Crystal record: Hf6Fe2CoN6 (Fmmm)

Hf6Fe2CoN6 was modelled from Hf2CoN2 (I4/mmm; itself a constructed crystal) by replacing 66.7% of the Co by Fe in an ordered pattern.

The geometry is from r2SCAN (VASP, 520 eV cutoff) under symmetry constraints. Single-point runs followed with the hybrid HSE06 (VASP). Values from PBEsol (VASP) follow a separate relaxation.

Computing times, on virtual CPUs of a shared Intel Xeon server
Method | k-points | One run
r2SCAN (VASP) | 8×8×8 | not given
PBEsol (VASP) | 8×8×8 | not given
HSE06 (VASP) | 4×4×4 | not given
PBEsol+DMFT (w2dynamics) | 8×8×8 | 12 min on 16 CPUs
One run is the wall time to compute the 15-atom cell from scratch, at fixed geometry with those k-points, plus any analysis of its bands, orbitals and charges, which differs between methods. DMFT's k-points and times are for primitive cells, which can have fewer atoms, and one run covers its bands and all the iterations of its loop.

r2SCAN tends to overstate a metal's moments. The density of states is a broadened average over interpolated bands, and can be 20% or more from the value at the Fermi level itself. The spins were started parallel, and another order may lie lower.

data_Hf6Fe2CoN6
_symmetry_space_group_name_H-M 'Fmmm'
_symmetry_Int_Tables_number 69
_cell_length_a 4.454
_cell_length_b 11.759
_cell_length_c 13.312
_cell_angle_alpha 90
_cell_angle_beta 90
_cell_angle_gamma 90
loop_
_atom_site_label
_atom_site_fract_x
_atom_site_fract_y
_atom_site_fract_z
N1 0 0.166 0.3337
N2 0 0.1661 0
Fe1 0 0 0.3306
Co1 0 0 0
Hf1 0 0.1447 0.1665
Hf2 0 0.3566 0

Property | r2SCAN | HSE06 | PBEsol
Formation energy (eV/atom) | −1.570 | n/a | −1.582
Spin moment per atom (μB) | 0.20 | 0.28 | 0.11
Volume per atom (Å³) | 11.62 | n/a | 11.37
Density of states within 0.4 eV of E_F (states/eV per atom) | 0.33 | n/a | 0.43

It has no band gap in r2SCAN, and the states at the Fermi level are mainly Fe d and Hf d. Dynamical mean-field theory (PBEsol+DMFT in w2dynamics; U = 8.1 eV and J = 0.88 eV on Co d; U = 7.2 eV and J = 0.82 eV on Fe d; a static U of 6 eV on N p) describes the paramagnet at 600 K. Such results depend on U and J, and some true Mott insulators stay metals. The paramagnet is a Fermi liquid. It has a mass enhancement of 1.7 and no large unscreened d moment.

At 0 K, the machine-learned potential PET-OMat-S finds no imaginary vibration in a supercell of 60 atoms. Its r2SCAN energy of mixing from Hf2CoN2 and Hf2FeN2 in the I4/mmm structure is +4 meV/atom.